Relaxed structures from a DFT study of Ti at the coincidence interface of Mo(110) with Ta-terminated WC-type TaN(0001)

They can include metastable forms and reference structures, such as a clean host or a free molecule. Learned potentials proposed many of the starting structures, and made any amorphous part.

A periodic cell (Mo89N42Ta56Ti), relaxed in r2SCAN with the first 43 atoms held:
188
Lattice="0 7.7175 0 -13.6428 0 0 -0.8689 -1.413 24.5561" pbc="T T T"
Mo -1.758 2.197 0.004
N -2.921 0.584 20.647
N -0.978 2.755 20.648
N -3.889 3.339 20.65
N -1.952 5.534 20.647
N -7.773 -1.166 20.66
N -10.701 -0.664 20.681
N -13.643 -0.034 20.654
N -5.828 1.098 20.654
N -8.746 1.564 20.668
N -11.68 2.104 20.679
N -6.8 3.826 20.656
N -9.723 4.302 20.677
N -12.662 4.89 20.669
N -4.857 6.083 20.653
Ta -3.247 -0.994 22.13
Ta -6.16 -0.54 22.134
Ta -9.056 -0.163 22.14
Ta -11.999 0.39 22.127
Ta -1.297 1.133 22.113
Ta -4.219 1.757 22.135
Ta -7.124 2.152 22.134
Ta -10.029 2.562 22.143
Ta -12.984 3.204 22.12
Ta -2.275 3.939 22.121
Ta -5.192 4.478 22.135
Ta -8.088 4.849 22.136
Ta -11.01 5.319 22.138
Ta -13.963 6.031 22.116
Mo -5.319 0.777 24.472
Mo -13.533 0.854 24.507
Mo -8.064 0.914 24.455
Mo -10.793 0.975 24.521
Mo -3.522 3.332 24.538
Mo -14.448 3.413 24.513
Mo -6.231 3.389 24.458
Mo -11.696 3.512 24.545
Mo -8.98 3.528 24.464
Mo -4.416 5.9 24.501
Mo -12.614 6.034 24.532
Mo -7.147 6.01 24.453
Mo -1.721 5.962 24.546
Mo -9.89 6.125 24.488
Mo -8.101 1.01 2.146
Mo -5.385 0.982 2.136
Mo -6.293 3.565 2.134
Mo -7.195 6.149 2.135
Mo -13.56 0.984 2.217
Mo -10.835 1.013 2.184
Mo -2.66 0.964 2.178
Mo -3.573 3.54 2.166
Mo -0.829 3.544 2.201
Mo -11.748 3.58 2.201
Mo -9.009 3.586 2.16
Mo -12.658 6.14 2.214
Mo -4.482 6.118 2.15
Mo -1.742 6.111 2.188
Mo -9.919 6.159 2.175
Mo -12.652 2.28 4.408
Mo -9.918 2.284 4.402
Mo -7.202 2.278 4.383
Mo -4.486 2.268 4.385
Mo -1.752 2.273 4.405
Mo -5.393 4.845 4.385
Mo -2.666 4.841 4.395
Mo -13.566 4.852 4.41
Mo -10.828 4.856 4.407
Mo -8.11 4.853 4.397
Mo -11.733 7.427 4.414
Mo -9.01 7.429 4.396
Mo -6.302 7.421 4.384
Mo -3.573 7.41 4.388
Mo -0.841 7.423 4.41
Mo -13.56 0.986 6.623
Mo -10.833 0.991 6.631
Mo -5.39 0.978 6.63
Mo -2.669 0.99 6.621
Mo -11.732 3.564 6.642
Mo -9.01 3.575 6.634
Mo -6.299 3.56 6.641
Mo -3.577 3.554 6.622
Mo -0.838 3.565 6.618
Mo -12.652 6.134 6.626
Mo -9.922 6.143 6.645
Mo -7.201 6.135 6.643
Mo -4.485 6.128 6.627
Mo -1.753 6.131 6.622
Mo -8.116 0.998 6.654
Mo -3.566 -0.321 8.842
Mo -0.839 -0.303 8.811
Mo -12.678 2.299 8.843
Mo -1.735 2.263 8.816
Mo -2.656 4.822 8.832
Mo -13.572 4.862 8.827
Mo -11.734 -0.269 8.86
Mo -9.005 -0.293 8.895
Mo -6.297 -0.316 8.884
Mo -4.492 2.247 8.852
Ti -9.925 2.295 8.892
Mo -7.185 2.267 8.892
Mo -8.119 4.848 8.899
Mo -5.39 4.831 8.863
Mo -10.838 4.885 8.87
Mo -2.673 0.933 11.027
Mo -3.576 3.468 11.026
Mo -12.653 6.189 11.046
Mo -5.362 0.881 11.103
Mo -13.569 1 11.066
Mo -8.107 1.013 11.129
Mo -10.85 1.106 11.099
Mo -6.272 3.489 11.12
Mo -0.845 3.548 11.089
Mo -9.017 3.634 11.139
Mo -11.728 3.654 11.05
Mo -4.47 6.025 11.061
Mo -7.18 6.103 11.133
Mo -1.756 6.103 11.064
Mo -9.934 6.238 11.118
Ta -11.007 5.32 13.45
Ta -6.168 -0.5 13.459
Ta -9.057 -0.129 13.456
Ta -11.983 0.367 13.453
Ta -1.298 1.098 13.473
Ta -4.223 1.771 13.459
Ta -7.132 2.194 13.461
Ta -10.028 2.587 13.452
Ta -12.979 3.168 13.466
Ta -2.276 3.913 13.475
Ta -5.196 4.506 13.456
Ta -8.094 4.885 13.456
Ta -13.965 5.991 13.472
Ta -3.252 6.715 13.465
N -10.696 -0.661 14.915
N -13.637 -0.054 14.926
N -2.925 0.582 14.943
N -5.829 1.113 14.941
N -8.746 1.58 14.931
N -11.676 2.096 14.909
N -0.975 2.74 14.939
N -3.893 3.343 14.945
N -6.8 3.842 14.94
N -9.721 4.313 14.923
N -12.657 4.873 14.914
N -1.953 5.525 14.943
N -4.86 6.092 14.942
N -7.773 6.57 14.939
Ta -12.008 0.479 16.347
Ta -10.058 2.681 16.349
Ta -12.982 3.249 16.349
Ta -11.033 5.435 16.347
Ta -6.162 -0.565 16.355
Ta -9.083 -0.064 16.352
Ta -1.291 1.081 16.353
Ta -4.215 1.658 16.355
Ta -7.135 2.175 16.355
Ta -2.266 3.852 16.356
Ta -5.189 4.408 16.355
Ta -8.109 4.913 16.353
Ta -13.957 6.023 16.351
Ta -3.242 6.617 16.355
N -10.707 -0.623 17.796
N -13.632 -0.04 17.793
N -2.914 0.549 17.795
N -5.835 1.086 17.798
N -8.758 1.593 17.798
N -11.682 2.139 17.794
N -0.964 2.732 17.794
N -3.888 3.307 17.797
N -6.808 3.827 17.798
N -9.733 4.341 17.797
N -12.657 4.906 17.794
N -1.939 5.503 17.795
N -4.862 6.058 17.797
N -7.783 6.568 17.798
Ta -3.241 -1.1 19.237
Ta -6.162 -0.572 19.24
Ta -9.084 -0.07 19.243
Ta -12.008 0.483 19.24
Ta -1.291 1.085 19.234
Ta -4.215 1.655 19.238
Ta -7.135 2.167 19.241
Ta -10.059 2.678 19.245
Ta -12.982 3.255 19.238
Ta -2.267 3.855 19.235
Ta -5.188 4.404 19.239
Ta -8.11 4.905 19.242
Ta -11.034 5.435 19.243
Ta -13.958 6.029 19.236

A periodic cell (Mo89N42Ta56Ti), relaxed in r2SCAN with the first 43 atoms held:
188
Lattice="0 7.7175 0 -13.6428 0 0 -0.8689 -1.413 24.5561" pbc="T T T"
Mo -1.758 2.197 0.004
N -2.921 0.584 20.647
N -0.978 2.755 20.648
N -3.889 3.339 20.65
N -1.952 5.534 20.647
N -7.773 -1.166 20.66
N -10.701 -0.664 20.681
N -13.643 -0.034 20.654
N -5.828 1.098 20.654
N -8.746 1.564 20.668
N -11.68 2.104 20.679
N -6.8 3.826 20.656
N -9.723 4.302 20.677
N -12.662 4.89 20.669
N -4.857 6.083 20.653
Ta -3.247 -0.994 22.13
Ta -6.16 -0.54 22.134
Ta -9.056 -0.163 22.14
Ta -11.999 0.39 22.127
Ta -1.297 1.133 22.113
Ta -4.219 1.757 22.135
Ta -7.124 2.152 22.134
Ta -10.029 2.562 22.143
Ta -12.984 3.204 22.12
Ta -2.275 3.939 22.121
Ta -5.192 4.478 22.135
Ta -8.088 4.849 22.136
Ta -11.01 5.319 22.138
Ta -13.963 6.031 22.116
Mo -5.319 0.777 24.472
Mo -13.533 0.854 24.507
Mo -8.064 0.914 24.455
Mo -10.793 0.975 24.521
Mo -3.522 3.332 24.538
Mo -14.448 3.413 24.513
Mo -6.231 3.389 24.458
Mo -11.696 3.512 24.545
Mo -8.98 3.528 24.464
Mo -4.416 5.9 24.501
Mo -12.614 6.034 24.532
Mo -7.147 6.01 24.453
Mo -1.721 5.962 24.546
Mo -9.89 6.125 24.488
Mo -8.102 1.011 2.145
Mo -5.384 0.982 2.141
Mo -6.29 3.565 2.134
Mo -7.195 6.149 2.136
Mo -13.561 0.984 2.216
Mo -10.833 1.015 2.183
Mo -2.656 0.965 2.177
Mo -3.571 3.54 2.166
Mo -0.825 3.545 2.201
Mo -11.746 3.58 2.2
Mo -9.005 3.586 2.161
Mo -12.655 6.142 2.215
Mo -4.479 6.119 2.152
Mo -1.742 6.111 2.19
Mo -9.919 6.161 2.169
Mo -12.646 2.278 4.408
Mo -9.915 2.288 4.405
Mo -7.198 2.286 4.391
Mo -4.479 2.268 4.384
Mo -1.752 2.272 4.406
Mo -13.565 4.85 4.41
Mo -5.389 4.848 4.381
Mo -2.66 4.838 4.395
Mo -10.821 4.856 4.408
Mo -8.105 4.862 4.389
Mo -11.733 7.426 4.408
Mo -9.007 7.435 4.398
Mo -6.299 7.427 4.383
Mo -3.573 7.409 4.395
Mo -0.837 7.42 4.41
Mo -13.556 0.993 6.626
Mo -10.824 0.999 6.644
Mo -8.107 0.992 6.646
Mo -5.387 0.983 6.631
Mo -2.659 0.991 6.616
Mo -11.734 3.573 6.638
Mo -9.009 3.566 6.648
Mo -6.297 3.553 6.627
Mo -3.578 3.563 6.627
Mo -0.827 3.558 6.618
Mo -12.642 6.136 6.631
Mo -9.918 6.149 6.644
Mo -4.476 6.135 6.614
Mo -1.749 6.138 6.619
Mo -7.193 6.13 6.652
Mo -3.572 -0.329 8.842
Mo -0.832 -0.29 8.811
Mo -4.468 2.235 8.848
Mo -12.653 2.302 8.846
Mo -1.739 2.262 8.818
Mo -2.632 4.827 8.829
Mo -13.577 4.862 8.824
Mo -11.74 -0.274 8.862
Mo -9.006 -0.279 8.899
Mo -6.299 -0.304 8.883
Mo -9.914 2.291 8.884
Mo -7.184 2.275 8.895
Ti -5.382 4.825 8.869
Mo -10.811 4.872 8.874
Mo -8.117 4.855 8.897
Mo -2.665 0.936 11.032
Mo -3.584 3.477 11.023
Mo -12.646 6.191 11.038
Mo -5.36 0.88 11.099
Mo -13.568 1.003 11.066
Mo -8.101 0.998 11.134
Mo -10.838 1.103 11.09
Mo -6.273 3.474 11.129
Mo -9.012 3.619 11.131
Mo -0.836 3.551 11.086
Mo -11.737 3.665 11.053
Mo -4.458 6.024 11.074
Mo -7.172 6.09 11.127
Mo -1.753 6.11 11.062
Mo -9.931 6.235 11.121
Ta -11.007 5.317 13.45
Ta -6.172 -0.503 13.459
Ta -9.061 -0.132 13.455
Ta -11.993 0.368 13.457
Ta -1.3 1.099 13.475
Ta -4.228 1.767 13.459
Ta -7.133 2.191 13.457
Ta -10.03 2.582 13.45
Ta -12.983 3.167 13.468
Ta -2.28 3.915 13.471
Ta -5.202 4.507 13.457
Ta -8.098 4.887 13.459
Ta -13.966 5.99 13.47
Ta -3.256 6.716 13.463
N -10.7 -0.662 14.914
N -13.64 -0.054 14.927
N -2.927 0.581 14.944
N -5.831 1.112 14.941
N -8.749 1.579 14.932
N -11.679 2.095 14.91
N -0.978 2.74 14.938
N -3.895 3.342 14.944
N -6.804 3.842 14.94
N -9.723 4.312 14.923
N -12.659 4.872 14.914
N -1.955 5.524 14.941
N -4.863 6.091 14.941
N -7.775 6.568 14.938
Ta -12.01 0.478 16.348
Ta -10.06 2.68 16.349
Ta -12.984 3.248 16.35
Ta -11.035 5.434 16.347
Ta -6.164 -0.565 16.355
Ta -9.086 -0.065 16.352
Ta -1.293 1.08 16.353
Ta -4.217 1.657 16.355
Ta -7.137 2.174 16.354
Ta -2.268 3.852 16.355
Ta -5.191 4.408 16.354
Ta -8.111 4.912 16.353
Ta -13.96 6.023 16.351
Ta -3.243 6.617 16.355
N -10.709 -0.623 17.796
N -13.633 -0.041 17.793
N -2.916 0.549 17.795
N -5.836 1.085 17.798
N -8.759 1.593 17.798
N -11.683 2.139 17.795
N -0.965 2.732 17.794
N -3.89 3.307 17.796
N -6.81 3.827 17.798
N -9.734 4.34 17.797
N -12.658 4.906 17.793
N -1.94 5.502 17.794
N -4.863 6.058 17.797
N -7.784 6.568 17.799
Ta -3.242 -1.1 19.237
Ta -6.162 -0.572 19.24
Ta -9.085 -0.071 19.244
Ta -12.008 0.483 19.24
Ta -1.292 1.085 19.234
Ta -4.216 1.655 19.238
Ta -7.136 2.167 19.241
Ta -10.06 2.678 19.245
Ta -12.983 3.255 19.238
Ta -2.267 3.854 19.235
Ta -5.189 4.403 19.239
Ta -8.11 4.905 19.242
Ta -11.035 5.435 19.243
Ta -13.959 6.029 19.236

A periodic cell (Mo89N42Ta56Ti), relaxed in r2SCAN with the first 43 atoms held:
188
Lattice="0 7.7175 0 -13.6428 0 0 -0.8689 -1.413 24.5561" pbc="T T T"
Mo -1.758 2.197 0.004
N -2.921 0.584 20.647
N -0.978 2.755 20.648
N -3.889 3.339 20.65
N -1.952 5.534 20.647
N -7.773 -1.166 20.66
N -10.701 -0.664 20.681
N -13.643 -0.034 20.654
N -5.828 1.098 20.654
N -8.746 1.564 20.668
N -11.68 2.104 20.679
N -6.8 3.826 20.656
N -9.723 4.302 20.677
N -12.662 4.89 20.669
N -4.857 6.083 20.653
Ta -3.247 -0.994 22.13
Ta -6.16 -0.54 22.134
Ta -9.056 -0.163 22.14
Ta -11.999 0.39 22.127
Ta -1.297 1.133 22.113
Ta -4.219 1.757 22.135
Ta -7.124 2.152 22.134
Ta -10.029 2.562 22.143
Ta -12.984 3.204 22.12
Ta -2.275 3.939 22.121
Ta -5.192 4.478 22.135
Ta -8.088 4.849 22.136
Ta -11.01 5.319 22.138
Ta -13.963 6.031 22.116
Mo -5.319 0.777 24.472
Mo -13.533 0.854 24.507
Mo -8.064 0.914 24.455
Mo -10.793 0.975 24.521
Mo -3.522 3.332 24.538
Mo -14.448 3.413 24.513
Mo -6.231 3.389 24.458
Mo -11.696 3.512 24.545
Mo -8.98 3.528 24.464
Mo -4.416 5.9 24.501
Mo -12.614 6.034 24.532
Mo -7.147 6.01 24.453
Mo -1.721 5.962 24.546
Mo -9.89 6.125 24.488
Mo -8.103 1.018 2.146
Mo -5.388 0.99 2.136
Mo -6.292 3.573 2.133
Mo -7.198 6.157 2.135
Mo -13.563 0.994 2.215
Mo -10.836 1.023 2.184
Mo -2.659 0.973 2.179
Mo -3.573 3.548 2.166
Mo -11.748 3.588 2.201
Mo -9.01 3.595 2.16
Mo -0.828 3.554 2.203
Mo -4.481 6.127 2.151
Mo -1.741 6.119 2.187
Mo -12.657 6.151 2.217
Mo -9.92 6.169 2.169
Mo -12.651 2.295 4.41
Mo -9.919 2.302 4.402
Mo -7.206 2.298 4.384
Mo -4.484 2.285 4.384
Mo -1.754 2.29 4.406
Mo -13.569 4.867 4.411
Mo -10.828 4.871 4.41
Mo -8.11 4.874 4.389
Mo -5.396 4.863 4.379
Mo -2.666 4.858 4.397
Mo -11.736 7.441 4.407
Mo -9.014 7.448 4.396
Mo -6.301 7.44 4.382
Mo -3.577 7.428 4.386
Mo -0.841 7.439 4.413
Mo -13.559 1.012 6.624
Mo -10.835 1.024 6.645
Mo -8.112 1.015 6.645
Mo -5.394 1.009 6.631
Mo -2.666 1.018 6.624
Mo -11.739 3.591 6.636
Mo -9.018 3.593 6.648
Mo -6.301 3.582 6.637
Mo -3.582 3.589 6.616
Mo -0.836 3.587 6.62
Mo -12.654 6.16 6.635
Mo -9.925 6.166 6.65
Mo -7.208 6.159 6.643
Mo -4.486 6.155 6.623
Mo -1.757 6.162 6.62
Mo -3.573 -0.292 8.835
Mo -0.843 -0.256 8.812
Mo -4.485 2.279 8.845
Mo -1.752 2.298 8.807
Mo -13.571 4.909 8.824
Mo -2.65 4.857 8.831
Mo -6.3 -0.285 8.876
Mo -11.741 -0.238 8.865
Mo -9.016 -0.25 8.897
Mo -12.667 2.343 8.857
Mo -9.919 2.321 8.882
Mo -7.206 2.301 8.891
Mo -10.83 4.91 8.874
Mo -8.11 4.879 8.898
Mo -5.397 4.861 8.854
Mo -2.666 0.997 11.042
Mo -3.602 3.525 11.025
Mo -12.66 6.258 11.047
Mo -5.378 0.913 11.085
Mo -13.56 1.039 11.057
Mo -8.1 1.027 11.133
Mo -10.846 1.144 11.099
Mo -6.274 3.509 11.115
Mo -9.028 3.649 11.133
Ti -0.832 3.609 11.076
Mo -11.729 3.706 11.063
Mo -7.19 6.122 11.127
Mo -4.478 6.066 11.053
Mo -1.773 6.189 11.076
Mo -9.93 6.267 11.124
Ta -10.995 5.311 13.448
Ta -6.161 -0.498 13.459
Ta -9.053 -0.126 13.459
Ta -11.975 0.348 13.455
Ta -1.288 1.069 13.474
Ta -4.22 1.749 13.46
Ta -7.128 2.199 13.461
Ta -10.018 2.578 13.455
Ta -12.967 3.125 13.464
Ta -2.287 3.869 13.472
Ta -5.198 4.505 13.46
Ta -8.091 4.892 13.459
Ta -13.953 5.944 13.464
Ta -3.243 6.689 13.472
N -10.69 -0.67 14.917
N -13.631 -0.079 14.917
N -2.924 0.565 14.944
N -5.828 1.107 14.943
N -8.74 1.576 14.937
N -11.668 2.084 14.911
N -0.971 2.711 14.942
N -3.892 3.331 14.943
N -6.798 3.839 14.941
N -9.716 4.308 14.925
N -12.65 4.852 14.909
N -1.947 5.507 14.934
N -4.859 6.083 14.943
N -7.769 6.567 14.939
Ta -12.004 0.468 16.346
Ta -12.979 3.236 16.348
Ta -11.029 5.425 16.347
Ta -13.954 6.008 16.347
Ta -6.159 -0.571 16.356
Ta -9.08 -0.07 16.354
Ta -1.287 1.066 16.352
Ta -4.212 1.648 16.356
Ta -7.132 2.17 16.356
Ta -10.055 2.674 16.351
Ta -2.262 3.838 16.353
Ta -5.186 4.4 16.356
Ta -8.106 4.908 16.354
Ta -3.238 6.605 16.355
N -10.705 -0.629 17.796
N -13.629 -0.049 17.791
N -2.912 0.541 17.795
N -5.833 1.081 17.799
N -8.755 1.589 17.8
N -11.679 2.132 17.794
N -0.962 2.724 17.793
N -3.886 3.3 17.796
N -6.806 3.823 17.799
N -9.731 4.336 17.798
N -12.654 4.898 17.792
N -1.936 5.493 17.793
N -4.859 6.052 17.797
N -7.78 6.564 17.799
Ta -3.24 -1.104 19.237
Ta -6.16 -0.574 19.241
Ta -9.083 -0.073 19.244
Ta -12.007 0.479 19.24
Ta -1.29 1.081 19.233
Ta -4.214 1.652 19.238
Ta -7.134 2.165 19.241
Ta -10.058 2.675 19.245
Ta -12.981 3.251 19.238
Ta -2.265 3.85 19.235
Ta -5.187 4.401 19.24
Ta -8.109 4.903 19.242
Ta -11.033 5.432 19.243
Ta -13.957 6.025 19.235

A periodic cell (Mo89N42Ta56Ti), relaxed in r2SCAN with the first 43 atoms held:
188
Lattice="0 7.7175 0 -13.6428 0 0 -0.8689 -1.413 24.5561" pbc="T T T"
Mo -1.758 2.197 0.004
N -2.921 0.584 20.647
N -0.978 2.755 20.648
N -3.889 3.339 20.65
N -1.952 5.534 20.647
N -7.773 -1.166 20.66
N -10.701 -0.664 20.681
N -13.643 -0.034 20.654
N -5.828 1.098 20.654
N -8.746 1.564 20.668
N -11.68 2.104 20.679
N -6.8 3.826 20.656
N -9.723 4.302 20.677
N -12.662 4.89 20.669
N -4.857 6.083 20.653
Ta -3.247 -0.994 22.13
Ta -6.16 -0.54 22.134
Ta -9.056 -0.163 22.14
Ta -11.999 0.39 22.127
Ta -1.297 1.133 22.113
Ta -4.219 1.757 22.135
Ta -7.124 2.152 22.134
Ta -10.029 2.562 22.143
Ta -12.984 3.204 22.12
Ta -2.275 3.939 22.121
Ta -5.192 4.478 22.135
Ta -8.088 4.849 22.136
Ta -11.01 5.319 22.138
Ta -13.963 6.031 22.116
Mo -5.319 0.777 24.472
Mo -13.533 0.854 24.507
Mo -8.064 0.914 24.455
Mo -10.793 0.975 24.521
Mo -3.522 3.332 24.538
Mo -14.448 3.413 24.513
Mo -6.231 3.389 24.458
Mo -11.696 3.512 24.545
Mo -8.98 3.528 24.464
Mo -4.416 5.9 24.501
Mo -12.614 6.034 24.532
Mo -7.147 6.01 24.453
Mo -1.721 5.962 24.546
Mo -9.89 6.125 24.488
Mo -8.099 1.004 2.146
Mo -5.382 0.975 2.136
Mo -6.289 3.559 2.134
Mo -7.192 6.143 2.133
Mo -13.559 0.977 2.217
Mo -10.832 1.009 2.18
Mo -2.658 0.958 2.177
Mo -3.568 3.534 2.168
Mo -0.825 3.538 2.201
Mo -11.745 3.573 2.201
Mo -9.005 3.581 2.157
Mo -12.654 6.134 2.213
Mo -4.479 6.112 2.151
Mo -1.739 6.105 2.189
Mo -9.916 6.154 2.171
Mo -12.645 2.266 4.41
Mo -9.912 2.273 4.402
Mo -7.195 2.271 4.381
Mo -4.478 2.258 4.384
Mo -1.745 2.26 4.408
Mo -13.562 4.839 4.41
Mo -10.82 4.843 4.406
Mo -8.102 4.845 4.393
Mo -5.385 4.836 4.382
Mo -2.659 4.828 4.395
Mo -11.73 7.411 4.413
Mo -9.005 7.421 4.393
Mo -6.292 7.412 4.382
Mo -3.567 7.4 4.388
Mo -0.837 7.409 4.407
Mo -13.549 0.975 6.63
Mo -10.818 0.978 6.636
Mo -8.103 0.974 6.646
Mo -5.38 0.963 6.632
Mo -2.658 0.971 6.622
Mo -9.001 3.549 6.637
Mo -6.289 3.539 6.639
Mo -3.566 3.54 6.623
Mo -0.83 3.548 6.621
Mo -11.729 3.551 6.631
Mo -12.645 6.122 6.623
Mo -7.193 6.116 6.642
Mo -4.475 6.108 6.627
Mo -1.742 6.118 6.624
Mo -9.914 6.121 6.65
Mo -3.557 -0.349 8.846
Mo -0.829 -0.327 8.81
Mo -1.731 2.235 8.821
Mo -12.652 2.269 8.828
Mo -13.55 4.829 8.836
Mo -2.64 4.803 8.835
Mo -10.813 4.866 8.846
Mo -11.736 -0.295 8.857
Mo -8.992 -0.302 8.884
Mo -6.284 -0.332 8.881
Mo -7.184 2.244 8.883
Mo -4.472 2.229 8.855
Mo -9.914 2.279 8.889
Mo -8.093 4.836 8.892
Mo -5.38 4.804 8.867
Mo -2.663 0.891 11.023
Mo -3.561 3.439 11.033
Ti -11.695 3.605 11.049
Mo -5.353 0.864 11.102
Mo -13.543 0.971 11.071
Mo -8.091 0.985 11.128
Mo -10.812 1.051 11.073
Mo -6.268 3.466 11.12
Mo -0.844 3.515 11.098
Mo -8.985 3.598 11.114
Mo -4.459 5.992 11.068
Mo -7.17 6.088 11.13
Mo -1.743 6.076 11.063
Mo -12.642 6.162 11.055
Mo -9.929 6.207 11.103
Ta -10.04 2.59 13.442
Ta -6.17 -0.504 13.459
Ta -9.063 -0.133 13.453
Ta -12.012 0.407 13.464
Ta -1.313 1.119 13.472
Ta -4.232 1.777 13.457
Ta -7.135 2.187 13.459
Ta -13.016 3.202 13.474
Ta -2.293 3.939 13.476
Ta -5.204 4.507 13.456
Ta -8.1 4.887 13.454
Ta -11.015 5.351 13.453
Ta -13.971 6.012 13.477
Ta -3.26 6.73 13.465
N -10.708 -0.651 14.91
N -13.648 -0.037 14.931
N -2.931 0.591 14.944
N -5.834 1.115 14.94
N -8.755 1.585 14.925
N -11.687 2.11 14.915
N -0.981 2.756 14.939
N -3.899 3.349 14.945
N -6.807 3.844 14.937
N -9.731 4.318 14.915
N -12.667 4.892 14.921
N -1.96 5.537 14.945
N -4.866 6.096 14.942
N -7.779 6.571 14.935
Ta -9.09 -0.059 16.349
Ta -12.014 0.489 16.349
Ta -10.064 2.687 16.346
Ta -11.039 5.442 16.347
Ta -6.168 -0.562 16.354
Ta -1.297 1.089 16.355
Ta -4.221 1.663 16.355
Ta -7.141 2.177 16.352
Ta -12.987 3.258 16.352
Ta -2.272 3.859 16.357
Ta -5.195 4.412 16.354
Ta -8.115 4.916 16.35
Ta -13.964 6.033 16.354
Ta -3.247 6.624 16.355
N -10.711 -0.617 17.795
N -13.636 -0.034 17.794
N -2.918 0.554 17.796
N -5.839 1.088 17.797
N -8.762 1.597 17.796
N -11.685 2.145 17.795
N -0.968 2.738 17.795
N -3.893 3.311 17.797
N -6.813 3.83 17.796
N -9.737 4.345 17.795
N -12.66 4.912 17.795
N -1.943 5.508 17.795
N -4.866 6.061 17.797
N -7.787 6.571 17.796
Ta -3.243 -1.098 19.237
Ta -6.164 -0.57 19.24
Ta -9.086 -0.068 19.242
Ta -12.01 0.486 19.241
Ta -1.293 1.088 19.235
Ta -4.217 1.657 19.238
Ta -7.137 2.169 19.24
Ta -10.061 2.68 19.244
Ta -12.984 3.258 19.239
Ta -2.269 3.857 19.236
Ta -5.191 4.405 19.239
Ta -8.112 4.907 19.241
Ta -11.036 5.437 19.243
Ta -13.96 6.032 19.237
